Relaxed surfaces of Hg5TeS4 (P3m1)

Miller indices refer to the conventional cell with roughly a = 4.3 Å, c = 35.6 Å. A slab's termination, or an adsorbate's site, needn't be the most stable one. Unless it was free, the lattice is the bulk crystal's, which may come from another functional.

A (11-20) slab (40 Hg, 32 S and 8 Te atoms), relaxed in RPBE with the first 40 atoms held:
80
Lattice="7.5992 0 0 0 36.0602 0 0 0 20.8411" pbc="T T F"
Hg 3.8 -0.002 9.324
S 3.8 2.617 9.324
Hg 6.333 3.457 9.324
S 6.333 6.087 9.324
Hg 3.8 6.914 9.324
S 3.8 9.555 9.324
Hg 6.333 10.37 9.324
S 6.333 13.021 9.324
Hg 3.8 13.826 9.324
S 3.8 16.486 9.324
Hg 6.333 17.282 9.324
S 6.333 19.951 9.324
Hg 3.8 20.757 9.324
Te 3.8 23.697 9.324
Hg 6.333 24.981 9.324
S 6.333 27.578 9.324
Hg 3.8 28.433 9.324
Te 3.8 31.332 9.324
Hg 6.333 32.621 9.324
S 6.333 35.205 9.324
Hg 0 -0.002 11.517
S 0 2.617 11.517
Hg 2.533 3.457 11.517
S 2.533 6.087 11.517
Hg 0 6.914 11.517
S 0 9.555 11.517
Hg 2.533 10.37 11.517
S 2.533 13.021 11.517
Hg 0 13.826 11.517
S 0 16.486 11.517
Hg 2.533 17.282 11.517
S 2.533 19.951 11.517
Hg 0 20.757 11.517
Te 0 23.697 11.517
Hg 2.533 24.981 11.517
S 2.533 27.578 11.517
Hg 0 28.433 11.517
Te 0 31.332 11.517
Hg 2.533 32.621 11.517
S 2.533 35.205 11.517
Te 7.308 23.821 6.72
Te 7.281 31.388 6.727
S 7.491 2.568 7.147
S 2.642 6.062 7.133
S 7.488 9.533 7.13
S 2.641 13.002 7.129
S 7.511 16.489 7.135
S 2.538 20.047 7.172
S 2.54 27.56 7.201
S 2.633 35.079 7.167
Hg 2.032 25.098 7.54
Hg 2.021 32.634 7.494
Hg 0.534 0.216 7.647
Hg 0.34 21.279 7.624
Hg 0.412 28.851 7.579
Hg 2.045 3.704 7.667
Hg 0.48 7.176 7.667
Hg 2.053 10.647 7.669
Hg 0.486 14.134 7.671
Hg 2.047 17.672 7.697
Hg 5.847 17.672 13.144
Hg 4.334 0.216 13.194
Hg 5.844 3.704 13.174
Hg 4.28 7.176 13.174
Hg 5.852 10.647 13.172
Hg 4.286 14.134 13.17
Hg 4.14 21.279 13.218
Hg 5.832 25.098 13.301
Hg 4.211 28.851 13.263
Hg 5.821 32.634 13.347
S 6.34 27.56 13.64
S 3.691 2.568 13.694
S 6.442 6.062 13.708
S 3.689 9.533 13.711
S 6.44 13.002 13.712
S 3.711 16.489 13.706
S 6.338 20.047 13.669
S 6.433 35.079 13.674
Te 3.508 23.821 14.121
Te 3.482 31.388 14.114

A (11-20) slab (40 Hg, 32 S and 8 Te atoms), relaxed in RPBE with the first 40 atoms held:
80
Lattice="7.5992 0 0 0 36.0602 0 0 0 20.8411" pbc="T T F"
Te 7.308 23.821 5.47
Te 7.281 31.388 5.477
S 7.491 2.568 5.897
S 2.642 6.062 5.883
S 7.488 9.533 5.88
S 2.641 13.002 5.879
S 7.511 16.489 5.885
S 2.538 20.047 5.922
S 2.633 35.079 5.917
S 2.54 27.56 5.951
Hg 2.021 32.634 6.244
Hg 2.032 25.098 6.29
Hg 0.412 28.851 6.329
Hg 0.534 0.216 6.397
Hg 2.045 3.704 6.417
Hg 0.48 7.176 6.417
Hg 2.053 10.647 6.419
Hg 0.486 14.134 6.421
Hg 2.047 17.672 6.447
Hg 0.34 21.279 6.374
Hg 3.8 -0.002 8.074
S 3.8 2.617 8.074
Hg 6.333 3.457 8.074
S 6.333 6.087 8.074
Hg 3.8 6.914 8.074
S 3.8 9.555 8.074
Hg 6.333 10.37 8.074
S 6.333 13.021 8.074
Hg 3.8 13.826 8.074
S 3.8 16.486 8.074
Hg 6.333 17.282 8.074
S 6.333 19.951 8.074
Hg 3.8 20.757 8.074
Te 3.8 23.697 8.074
Hg 6.333 24.981 8.074
S 6.333 27.578 8.074
Hg 3.8 28.433 8.074
Te 3.8 31.332 8.074
Hg 6.333 32.621 8.074
S 6.333 35.205 8.074
S 0.004 2.486 10.219
S 2.534 6.024 10.236
S 7.593 9.521 10.246
Hg 0.01 20.8 10.239
Hg 2.505 3.351 10.347
Hg 0.004 6.862 10.331
Hg 2.53 10.353 10.309
S 2.543 13.016 10.255
Hg 0.007 13.88 10.284
S 7.541 16.537 10.295
Hg 2.475 17.307 10.261
S 2.563 20.022 10.308
S 2.584 27.52 10.328
Hg 0.011 28.193 10.337
Te 7.517 31.253 10.331
S 2.555 35.014 10.25
Te 7.532 23.777 10.398
Hg 0.033 35.821 10.378
Hg 2.635 24.785 10.497
Hg 2.578 32.288 10.541
Hg 5.929 3.59 11.847
Hg 4.191 0.115 11.866
Hg 4.245 7.106 11.881
Hg 5.875 10.619 11.895
Hg 4.293 14.11 11.898
Hg 5.732 17.731 11.976
Hg 4.172 21.254 12.036
Hg 4.127 28.778 12.042
Hg 5.885 32.627 12.197
Hg 5.812 25.142 12.254
S 3.663 16.463 12.443
S 6.391 20.057 12.438
S 3.744 2.513 12.459
S 6.404 5.985 12.455
S 3.72 9.49 12.455
S 6.441 12.989 12.453
S 6.343 27.583 12.515
S 6.37 35.089 12.516
Te 3.54 23.762 13.064
Te 3.575 31.316 13.067

A (11-21) slab (50 Hg, 40 S and 10 Te atoms), relaxed in r2SCAN+rVV10 with the first 37 atoms held:
100
Lattice="7.3597 0 0 3.6798 34.9845 0 0 0 24.6929" pbc="T T F"
S 7.36 15.666 10.498
Hg 2.453 16.421 10.544
S 2.453 19.001 10.701
Hg 7.36 19.778 10.748
Te 7.36 22.61 10.92
Hg 9.813 23.891 10.998
S 9.813 26.401 11.151
Hg 7.36 27.223 11.201
Te 7.36 30.022 11.371
Hg 9.813 31.302 11.449
S 9.813 33.808 11.602
Hg 7.36 34.607 11.65
S 3.68 2.173 11.805
Hg 6.133 2.961 11.853
S 6.133 5.52 12.009
Hg 3.68 6.296 12.056
S 3.68 8.862 12.212
Hg 6.133 9.629 12.259
S 6.133 12.201 12.416
Hg 3.68 12.96 12.462
S 3.68 15.537 12.618
Hg 6.133 16.292 12.664
S 6.133 18.872 12.821
Hg 3.68 19.649 12.869
Te 3.68 22.481 13.041
Hg 6.133 23.762 13.119
S 6.133 26.272 13.272
Hg 3.68 27.094 13.322
Te 3.68 29.893 13.492
Hg 6.133 31.173 13.57
S 6.133 33.679 13.722
Hg 3.68 34.478 13.771
S 7.36 2.044 13.926
Hg 2.453 2.832 13.974
S 2.453 5.391 14.13
Hg 7.36 6.167 14.177
S 7.36 8.733 14.333
Te 7.392 30.203 6.415
Hg 8.816 32.302 6.976
S 9.735 34.451 7.39
S 3.545 2.548 7.596
S 6.458 5.578 7.872
S 3.327 8.98 8.048
Hg 4.585 6.957 8.227
S 6.508 12.366 8.232
Hg 3.663 0.248 8.307
S 3.61 15.959 8.326
Hg 5.736 3.231 8.423
Hg 5.136 10.443 8.378
Te 3.324 22.98 8.381
Hg 4.753 13.913 8.499
S 6.129 19.386 8.578
Hg 6.203 30.652 8.803
Te 3.43 30.318 8.961
Hg 5.756 17.051 9.114
S 6.149 26.498 9.097
Hg 3.951 20.483 9.19
Hg 5.605 24.105 9.34
Hg 3.814 34.318 9.4
Hg 4.088 27.787 9.598
S 6.183 33.53 9.603
S 7.432 2.074 9.834
Hg 2.294 3.267 9.779
S 2.58 5.748 9.863
S 7.191 9.051 10.031
Hg 7.538 6.504 10.059
S 2.703 12.365 10.192
Hg 2.19 9.78 10.381
Hg 7.69 12.908 10.6
Hg 2.387 9.625 14.305
Hg 7.615 12.91 14.392
Hg 2.115 15.961 14.482
S 2.644 12.162 14.599
S 7.111 15.468 14.854
Hg 7.441 19.375 14.938
S 2.527 18.757 14.997
S 9.504 26.054 15.188
Te 7.241 22.303 15.31
Hg 7.144 27.467 15.313
Hg 9.301 31.056 15.274
Hg 9.802 23.357 15.38
Hg 7.922 34.63 15.389
Hg 5.635 3.009 15.553
Hg 4.177 6.388 15.739
S 9.954 33.394 15.824
Hg 5.559 9.771 15.941
S 3.532 1.872 16.079
Te 6.976 30.019 16.169
S 6.268 5.263 16.295
S 3.493 8.642 16.434
Hg 4.711 13.347 16.438
S 6.558 11.908 16.594
Hg 3.869 20.213 16.622
Hg 4.023 26.324 16.559
Hg 4.911 16.897 16.74
S 3.281 15.201 16.794
S 6.058 18.911 17.056
Hg 5.823 23.683 17.171
S 6.109 26.153 17.576
Te 3.403 22.542 17.915

A (0001) slab (10 Hg, 8 S and 2 Te atoms), relaxed in r2SCAN+rVV10 with the first 13 atoms held:
20
Lattice="4.2491 0 0 -2.1246 3.6798 0 0 0 46.3428" pbc="T T F"
Hg 0 0 11.752
Te 0 0 14.556
Hg 0 2.453 15.837
S 0 2.453 18.349
Hg 0 0 19.149
S 0 0 21.705
Hg 0 2.453 22.494
S 0 2.453 25.058
Hg 0 0 25.835
S 0 0 28.406
Hg 0 2.453 29.174
S 0 2.453 31.751
Hg 0 0 32.511
Te 0 0 7.093
Hg 0 2.453 8.41
S 0 2.453 10.979
S 0 0 35.163
Hg 0 2.453 35.722
S 0 2.453 38.574
Hg 0 0 38.666
